Relaxed structures: amorphous Hf52Zr39La9 oxide

A learned potential made each cell by melting and quenching, and DFT then relaxed it at 0 K.

A cell of the glass, with its volume free (Hf17La4O66Zr13), relaxed in r2SCAN+rVV10:
100
Lattice="10.863 0 0 0 10.863 0 0 0 10.863" pbc="T T T"
O 6.068 4.045 0.078
O 1.956 1.092 0.206
Zr 3.99 0.064 0.519
O 4.218 2.304 0.519
O 5.944 6.632 0.474
O 8.548 7.78 0.624
O 2.856 7.115 0.663
Hf 7.913 1.063 0.787
O 9.144 5.278 0.855
Hf 1.903 5.115 0.957
O 10.712 0.155 1.244
O 4.993 9.19 1.233
O 9.148 2.523 1.432
O 7.849 10.037 1.392
Hf 7.572 6.193 1.685
Zr 9.848 9.208 1.688
Hf 5.26 3.569 1.808
O 1.333 3.213 1.89
O 3.932 5.105 2.031
Hf 4.392 7.335 1.983
O 6.573 1.899 2.171
Hf 1.344 1.145 2.291
O 2.988 10.758 2.275
O 0.168 7.972 2.624
O 6.765 4.641 2.768
O 1.11 5.507 2.863
O 6.208 7.332 3.056
O 8.633 6.799 3.351
La 6.889 9.745 3.415
O 10.545 1.861 3.534
O 3.394 8.12 3.477
O 9.313 9.951 3.506
O 2.594 2.143 3.761
La 8.269 2.964 3.797
Hf 0.905 3.634 3.841
Zr 10.629 6.565 3.937
O 1.137 10.611 4.124
Hf 3.048 9.885 4.229
O 10.027 4.541 4.309
O 4.926 10.509 4.32
Zr 7.116 6.569 4.831
Hf 10.136 0.281 4.926
O 8.063 0.898 4.952
O 2.303 4.425 5.228
O 7.183 8.518 5.548
O 7.226 4.583 5.63
O 0.82 2.24 5.654
Hf 2.933 2.423 5.673
O 4.913 2.799 5.714
O 0.9 6.765 5.672
O 5.35 6.505 5.882
O 10.123 9.194 5.931
O 8.776 6.566 6.14
O 2.763 8.888 6.172
La 5.909 0.343 6.299
O 3.291 0.572 6.306
Zr 5.437 4.439 6.736
Hf 0.847 8.427 6.846
Zr 1.815 5.321 6.966
O 10.124 0.652 7.058
Hf 8.57 8.441 7.091
O 8.967 2.908 7.187
Hf 4.213 7.628 7.182
O 10.821 4.648 7.289
Hf 8.661 4.849 7.303
Zr 0.216 2.543 7.51
O 3.86 5.539 7.506
O 2.243 3.365 7.649
O 4.793 9.547 7.7
O 7.68 10.143 7.736
O 6.599 1.787 7.914
O 2.221 7.222 8.073
Hf 3.048 10.591 8.128
O 6.698 4.972 8.225
O 10.377 7.652 8.168
Zr 8.516 1.086 8.311
O 1.226 9.664 8.467
O 1.587 1.239 8.604
O 4.633 3.519 8.68
O 7.958 7.543 8.816
O 4.97 7.36 9.012
O 4.061 1.077 9.222
O 9.177 4.998 9.251
O 10.232 1.96 9.386
Hf 5.828 2.284 9.696
Hf 2.718 2.745 9.694
Zr 5.079 5.45 9.678
Zr 0.298 0.136 10.01
O 7.879 2.377 10.039
Zr 9.603 6.857 9.983
Zr 1.81 7.959 10.02
O 9.014 10.782 10.016
La 6.587 8.901 10.148
O 3.151 9.594 10.088
O 3.255 4.732 10.308
O 0.953 3.709 10.368
O 0.671 6.297 10.565
O 6.087 0.453 10.679
Zr 9.744 3.573 10.703
O 0.127 8.895 10.667

A cell of the glass, with its volume free (Hf18La2O65Zr13), relaxed in r2SCAN+rVV10:
98
Lattice="10.7632 0 0 0 10.7632 0 0 0 10.7632" pbc="T T T"
O 0.059 0.958 0.013
Zr 5.227 9.25 0.158
O 4.638 7.306 0.345
O 5.373 4.772 0.386
O 2.465 1.755 0.572
O 0.183 3.882 0.665
Zr 1.722 10.428 0.675
Zr 8.952 1.213 0.846
Zr 6.074 2.946 0.983
Hf 6.39 6.379 1.015
O 2.129 6.554 0.971
Hf 9.113 4.737 1.157
O 10.425 6.402 1.186
O 6.927 1.103 1.472
O 2.975 4.261 1.456
O 0.519 8.958 1.609
Hf 9.303 8.332 1.737
Hf 1.207 5.084 2.038
O 9.038 10.367 2.03
O 8.14 6.5 2.072
O 7.338 4.17 2.168
O 5.069 9.945 2.151
Hf 3.017 2.404 2.413
O 9.289 2.441 2.445
O 2.373 0.302 2.559
O 5.015 2.597 2.639
O 7.246 8.651 2.616
O 5.522 6.459 2.909
Hf 6.967 10.563 3.023
O 10.062 4.876 3.112
O 1.328 3.088 3.262
Zr 3.803 10.221 3.848
Hf 8.473 3.693 3.879
O 1.553 5.846 3.925
O 9.337 7.882 3.922
La 0.257 0.924 3.958
Hf 7.162 7.091 4.005
O 3.359 8.2 4.093
O 5.612 0.351 4.43
O 3.365 1.537 4.437
O 3.628 4.167 4.362
Hf 3.921 6.263 4.405
O 8.466 0.019 4.497
Hf 10.397 6.241 4.681
O 8.348 5.577 4.832
O 7.089 2.615 4.901
Zr 5.014 2.513 5.041
O 1.904 10.23 4.968
O 9.699 2.719 5.107
Zr 1.753 3.825 5.265
O 5.673 6.485 5.417
O 7.167 8.613 5.453
Zr 9.18 9.102 5.696
O 1.263 1.971 5.822
O 0.223 7.895 5.79
Hf 2.205 8.444 5.982
Zr 8.466 1.455 6.066
O 0.322 5.087 6.188
O 2.979 6.585 6.163
O 10.056 0.079 6.311
O 4.114 9.603 6.265
O 5.148 4.021 6.421
Zr 2.481 0.657 6.775
O 6.943 0.328 6.973
O 4.325 1.684 7.02
O 2.559 3.957 7.103
Hf 5.917 9.328 7.059
Zr 6.088 5.651 7.265
O 1.739 9.67 7.458
O 8.851 8.749 7.658
O 8.081 5.619 7.754
O 8.72 2.025 7.996
O 6.375 7.595 7.985
Hf 1.159 5.222 8.081
Hf 4.308 3.372 8.247
O 6.63 3.4 8.299
O 1.61 1.375 8.515
O 4.706 5.347 8.69
La 10.345 10.44 8.668
O 10.652 3.803 8.793
Hf 8.528 3.944 8.812
Zr 6.76 1.186 8.857
O 10.415 6.527 8.866
O 5.701 10.117 9.004
Hf 8.333 7.349 9.077
O 2.216 6.527 9.195
O 2.65 3.958 9.549
O 8.181 0.316 9.913
O 1.121 9.295 9.855
O 5.24 2.174 9.961
Hf 1.196 2.62 10.031
O 8.113 5.549 10.323
Zr 0.73 7.457 10.423
O 9.49 8.373 10.444
Hf 3.528 5.626 10.578
O 7.006 7.963 10.624
O 8.193 3.042 10.686
O 3.442 9.855 10.72

A cell of the glass, with its volume free (Hf17La4O66Zr13), relaxed in r2SCAN+rVV10:
100
Lattice="10.8102 0 0 0 10.8102 0 0 0 10.8102" pbc="T T T"
O 10.671 7.329 0.443
O 4.595 6.919 0.534
La 7.55 8.286 0.485
O 5.5 0.476 0.594
Hf 9.763 3.478 0.58
O 0.621 4.776 0.553
Zr 5.569 4.924 0.592
O 2.676 2.641 0.836
O 8.717 0.085 0.906
La 1.664 8.87 0.994
O 3.003 0.047 1.102
Hf 7.023 1.74 1.124
O 0.21 2.189 1.687
Hf 2.102 4.408 1.811
O 9.005 5.054 1.798
O 4.075 4.72 1.939
O 6.34 3.458 1.972
O 8.64 2.619 2.201
O 2.431 6.497 2.192
O 5.999 8.736 2.183
Zr 10.241 6.587 2.25
Hf 4.766 10.44 2.32
O 0.48 10.508 2.446
O 8.684 7.779 2.508
Zr 1.946 1.311 2.592
O 6.271 5.952 2.58
Hf 4.504 6.995 2.577
Zr 9.575 0.879 2.794
O 3.552 8.838 2.905
O 4.132 1.477 2.958
O 0.72 8.06 3.032
O 7.225 0.64 3.061
Zr 7.652 4.487 3.232
O 0.638 5.069 3.272
O 2.201 3.194 3.512
La 4.489 3.479 4.096
O 0.139 1.621 4.191
La 7.383 8.661 4.187
O 3.866 5.931 4.342
Zr 1.806 6.502 4.285
O 5.292 10.377 4.312
O 2.297 10.698 4.303
Hf 0.608 9.536 4.4
O 9.364 4.14 4.466
O 9.402 10.26 4.463
O 6.866 3.044 4.622
Zr 0.498 3.471 4.895
O 10.536 7.017 4.929
O 5.226 7.944 4.999
Hf 6.572 1.05 5.05
O 7.059 5.46 5.107
Hf 3.709 9.381 5.117
O 2.092 8.228 5.262
O 1.687 5.102 5.824
O 4.894 1.76 5.918
Zr 5.379 6.194 6.021
O 8.293 1.612 6.098
Hf 8.373 3.764 6.177
O 6.933 10.271 6.339
O 1.908 2.299 6.367
O 8.567 8.567 6.432
O 0.18 9.521 6.495
O 4.536 4.401 6.648
Hf 9.169 10.669 6.617
O 10.267 3.178 6.687
Zr 10.04 7.279 6.77
O 3.174 10.104 6.939
O 9.037 5.592 7.134
Hf 3.428 1.258 7.191
O 3.801 6.863 7.397
O 6.53 6.946 7.468
Zr 2.72 5.094 7.642
O 10.527 0.725 7.906
O 7.17 3.874 7.865
Hf 7.077 8.869 7.944
Hf 0.78 2.539 8.127
O 0.859 4.558 8.343
O 0.542 7.579 8.322
Zr 5.314 3.36 8.448
Zr 1.331 9.697 8.373
O 3.152 3.211 8.5
O 4.881 1.335 8.647
O 8.341 10.398 8.603
O 2.244 0.855 8.931
Zr 7.746 5.728 8.861
O 8.415 7.692 9.019
O 5.235 5.272 9.285
Hf 4.149 7.359 9.383
O 5.739 8.689 9.412
O 2.497 6.046 9.575
O 2.752 8.811 9.557
Hf 0.398 6.007 9.717
O 9.425 4.954 9.803
Hf 9.57 0.595 9.886
O 10.692 2.312 9.909
O 0.248 10.021 10.053
O 8.226 2.299 10.441
Hf 3.762 1.432 10.483
O 5.311 2.977 10.532
O 7.198 6.017 10.804

A cell of the glass, with its volume free (Hf18La2O67Zr14), relaxed in r2SCAN+rVV10:
101
Lattice="10.8262 0 0 0 10.8262 0 0 0 10.8262" pbc="T T T"
O 4.03 4.992 0.008
Hf 9.069 0.158 0.218
Zr 9.395 3.951 0.184
O 10.022 1.986 0.336
O 1.284 10.805 0.544
O 5.349 9.858 0.663
O 5.669 3.055 0.777
Hf 5.995 0.94 1.016
O 9.092 7.219 1.049
O 3.908 1.139 1.129
O 0.434 4.027 1.129
O 2.521 7.853 1.076
Hf 2.078 5.231 1.164
Hf 1.06 1.939 1.263
O 6.579 6.318 1.287
Zr 3.152 10.045 1.415
O 2.801 3.326 1.527
Hf 5.272 4.865 1.571
Hf 0.034 8.176 1.632
O 9.886 9.935 1.754
O 7.781 0.412 1.88
O 8.752 4.607 2.008
O 0.98 6.422 2.463
O 3.63 5.809 2.63
Zr 8.217 6.452 2.724
O 2.272 0.751 2.798
O 7.12 8.524 2.904
O 1.427 9.201 2.896
O 10.794 1.71 3.015
O 4.089 8.87 3.015
O 5.505 1.221 3.073
Zr 3.668 2.196 3.055
O 5.131 3.749 3.343
O 9.632 7.95 3.325
Hf 8.497 9.965 3.283
Hf 2.522 7.54 3.393
O 6.446 6.201 4.103
Hf 0.91 0.187 4.215
O 2.472 3.716 4.168
Zr 5.607 8.187 4.165
La 10.47 3.62 4.287
O 7.901 3.3 4.43
O 7.629 0.548 4.564
O 10.077 10.057 4.573
Hf 6.292 2.188 4.656
Hf 4.002 4.938 4.692
O 9.103 5.916 4.67
O 3.912 7.043 4.949
O 1.251 7.515 5.076
O 3.843 1.737 5.151
Zr 9.964 7.818 5.35
O 0.869 1.739 5.437
Hf 7.419 4.97 5.502
O 5.64 9.693 5.46
O 2.458 10.103 5.486
O 8.09 8.67 5.568
O 5.599 4.069 5.765
Hf 7.494 10.45 6.335
Hf 4.211 0.065 6.366
O 6.01 1.322 6.509
O 3.106 4.765 6.475
Zr 2.307 2.662 6.603
O 0.625 3.908 6.68
O 8.941 4.082 6.662
Zr 2.068 8.495 6.723
O 10.655 9.042 6.81
O 8.562 1.12 7.288
O 7.074 5.8 7.289
O 10.602 6.515 7.485
O 3.912 9.254 7.586
O 3.15 1.074 7.744
Hf 9.857 2.619 7.768
O 0.797 1.754 8.001
Zr 1.38 5.175 8.13
La 4.864 5.447 8.137
O 2.647 6.906 8.051
O 6.512 10.341 8.121
Hf 8.904 5.542 8.214
O 1.394 9.187 8.532
Zr 6.738 1.799 8.588
O 8.509 7.494 8.635
O 2.836 3.812 8.661
O 5.492 3.398 8.815
Zr 10.042 8.837 8.765
O 8.374 3.051 9.11
O 10.468 4.331 9.106
Zr 1.579 0.398 9.261
Zr 5.146 9.618 9.421
O 10.303 10.761 9.354
O 5.67 7.658 9.591
O 5.051 1.074 9.717
Zr 2.185 7.848 9.906
O 8.171 5.444 10.105
O 3.184 9.737 10.136
Hf 3.959 2.823 10.213
O 1.586 5.876 10.17
O 7.428 1.05 10.345
O 2.08 2.058 10.274
O 8.341 9.252 10.279
O 0.224 8.123 10.413
Hf 7.539 7.386 10.482

A cell of the glass, with its volume free (Hf18La4O68Zr13), relaxed in r2SCAN+rVV10:
103
Lattice="10.971 0 0 0 10.971 0 0 0 10.971" pbc="T T T"
O 3.769 0.854 0.217
Hf 4.825 2.755 0.224
Hf 10.369 0.352 0.317
O 8.419 1.205 0.417
Zr 2.28 5.139 0.382
O 6.765 7.414 0.364
O 1.296 8.188 0.51
O 6.055 4.313 0.557
Hf 4.752 7.316 0.815
O 0.289 2.122 1.111
O 9.482 4.2 1.139
O 6.949 9.92 1.122
O 3.114 3.28 1.198
O 1.384 10.688 1.238
O 9.581 7.937 1.269
O 3.771 9.046 1.417
O 6.036 1.709 1.529
Zr 5.038 10.734 1.518
Hf 2.191 1.464 1.751
Zr 10.193 6.016 1.772
Zr 7.484 4.105 1.889
O 3.217 6.198 1.965
O 0.982 4.696 2.13
Zr 7.678 8.137 2.052
O 8.081 6.023 2.285
Zr 1.789 8.779 2.344
O 9.689 10.953 2.308
Zr 7.797 0.77 2.468
O 3.66 0.536 2.821
O 8.595 2.621 2.821
O 5.742 7.621 2.765
Hf 10.652 3.153 2.931
O 0.534 7.113 3.032
O 6.063 10.684 3.308
O 1.088 1.542 3.523
O 6.586 4.579 3.661
Hf 1.995 5.698 3.711
O 0.511 9.565 3.689
O 9.88 4.976 3.778
O 8.64 7.81 3.854
O 2.833 7.862 3.943
Hf 10.433 0.189 4.401
O 8.416 0.569 4.456
Hf 4.877 0.835 4.532
O 6.346 2.245 4.507
O 1.246 3.871 4.466
Hf 8.007 5.894 4.541
Zr 4.725 7.251 4.475
O 3.849 5.421 4.562
O 3.81 2.673 4.746
Hf 10.522 8.008 4.78
O 10.124 2.449 4.973
Zr 5.289 3.982 5.248
O 3.07 0.192 5.33
Hf 1.932 2.035 5.54
O 0.842 6.207 5.468
O 6.263 6.316 5.496
O 9.726 9.662 5.57
Zr 8.035 2.116 5.731
O 8.422 4.222 5.894
Zr 10.598 4.452 5.865
O 9.329 6.674 5.997
O 0.658 0.516 6.13
O 5.673 0.127 6.205
O 4.315 8.314 6.176
O 1.006 8.602 6.2
Zr 2.787 9.564 6.502
O 1.134 3.322 6.942
O 6.27 2.695 6.958
O 4.683 4.629 7.145
O 3.446 2.082 7.348
O 8.519 1.097 7.406
Hf 0.995 6.959 7.434
O 10.547 5.32 7.807
O 2.531 5.776 7.772
La 10.222 10.395 7.756
Hf 5.1 0.873 7.875
Hf 2.808 3.84 8.13
Zr 8.603 6.604 8.082
O 3.605 10.548 8.108
La 4.606 6.971 8.162
O 7.579 8.314 8.211
O 10.435 7.968 8.35
O 2.372 8.279 8.265
O 6.75 5.814 8.461
Hf 6.132 3.951 8.552
O 8.078 3.415 9.141
O 6.586 10.82 9.084
Hf 7.983 1.428 9.417
O 10.093 1.404 9.528
O 5.908 2.081 9.544
O 4.301 3.941 9.574
O 1.701 3.836 9.818
La 10.326 3.921 9.843
Hf 7.058 9.073 9.944
O 0.395 10.047 9.872
O 9.126 6.502 9.974
O 4.985 8.651 10.095
La 2.686 9.72 10.135
O 9.013 9.663 10.302
O 3.634 6.382 10.419
Hf 10.485 8.093 10.407
O 0.399 5.966 10.968

A cell of the glass, with its volume free (Hf18La2O67Zr14), relaxed in r2SCAN+rVV10:
101
Lattice="10.87 0 0 0 10.87 0 0 0 10.87" pbc="T T T"
Hf 6.056 9.569 0.004
O 7.249 2.935 0.085
O 4.168 10.256 0.11
O 9.702 7.407 0.228
Zr 5.165 3.113 0.349
Hf 4.846 6.41 0.535
Zr 10.723 4.018 0.651
O 0.849 9.025 0.881
O 6.36 5.269 1.043
Hf 8.05 6.412 1.015
Hf 2.194 10.606 1.032
O 3.89 4.509 1.122
Zr 7.797 1.337 1.331
O 6.59 7.985 1.356
O 8.888 10.257 1.415
O 1.061 5.924 1.489
O 9.481 2.454 1.618
O 9.255 4.951 1.673
O 3.28 1.471 1.855
O 5.908 2.043 1.906
O 1.275 3.46 1.962
O 3.657 6.999 2.046
O 6.349 10.428 2.078
O 0.828 0.568 2.186
Hf 2.583 5.115 2.524
O 3.323 9.77 2.577
O 8.64 7.371 2.757
Hf 7.826 9.182 2.817
Zr 4.767 0.615 2.97
La 0.05 7.435 3.046
Hf 1.646 1.931 3.328
Zr 9.335 3.556 3.421
Zr 3.588 8.201 3.823
O 8.354 1.509 3.915
O 9.634 9.568 4.017
O 4.962 4.905 4.066
O 10.291 5.23 4.095
O 2.488 3.905 4.227
O 2.287 6.464 4.172
O 10.759 2.48 4.264
O 3.365 1.487 4.407
O 5.775 1.886 4.418
O 5.283 7.634 4.684
O 7.286 9.27 4.736
O 4.605 10.113 4.697
Zr 10.039 0.57 4.923
O 1.197 0.532 4.959
Hf 4.372 3.233 4.95
O 8.185 3.968 5.047
O 2.166 8.884 5.196
O 7.855 6.636 5.364
Hf 5.919 5.95 5.512
O 10.675 7.41 5.501
Hf 7.317 2.14 5.727
Zr 8.913 8.521 5.801
Hf 2.958 10.8 5.766
Hf 9.453 5.478 5.947
Hf 2.308 5.318 5.96
O 5.86 3.703 6.338
Zr 5.882 9.393 6.261
O 6.491 0.409 6.53
O 8.997 1.236 6.547
O 4.124 6.038 6.546
O 0.476 4.828 6.644
O 10.355 9.918 6.58
O 3.297 3.633 6.738
Hf 0.999 8.452 6.871
O 4.048 9.129 7.078
O 3.925 1.044 7.259
O 6.107 7.282 7.301
O 7.793 9.266 7.345
O 1.906 10.263 7.449
O 1.976 6.827 7.499
O 9.219 7.042 7.473
O 8.918 4.259 7.576
O 0.716 2.029 7.847
Hf 4.768 2.815 8.026
O 6.919 2.23 8.151
Zr 10.817 3.736 8.296
Zr 4.122 7.293 8.269
Hf 0.303 0.205 8.385
Zr 7.543 0.229 8.463
Zr 7.649 7.483 8.649
O 5.711 10.121 8.801
O 0.164 8.883 8.946
Zr 3.607 10.555 8.929
Hf 7.7 3.857 9.258
O 5.587 4.185 9.327
O 2.984 8.642 9.325
O 9.466 0.175 9.422
O 4.289 1.938 9.778
O 0.803 4.729 9.826
O 7.924 5.828 9.81
O 1.701 0.275 9.94
O 9.595 3.254 9.89
O 3.542 6.133 9.861
O 5.615 7.653 9.88
O 7.946 8.984 9.935
La 1.356 7.079 10.186
O 7.046 0.464 10.519
Hf 9.896 9.361 10.713
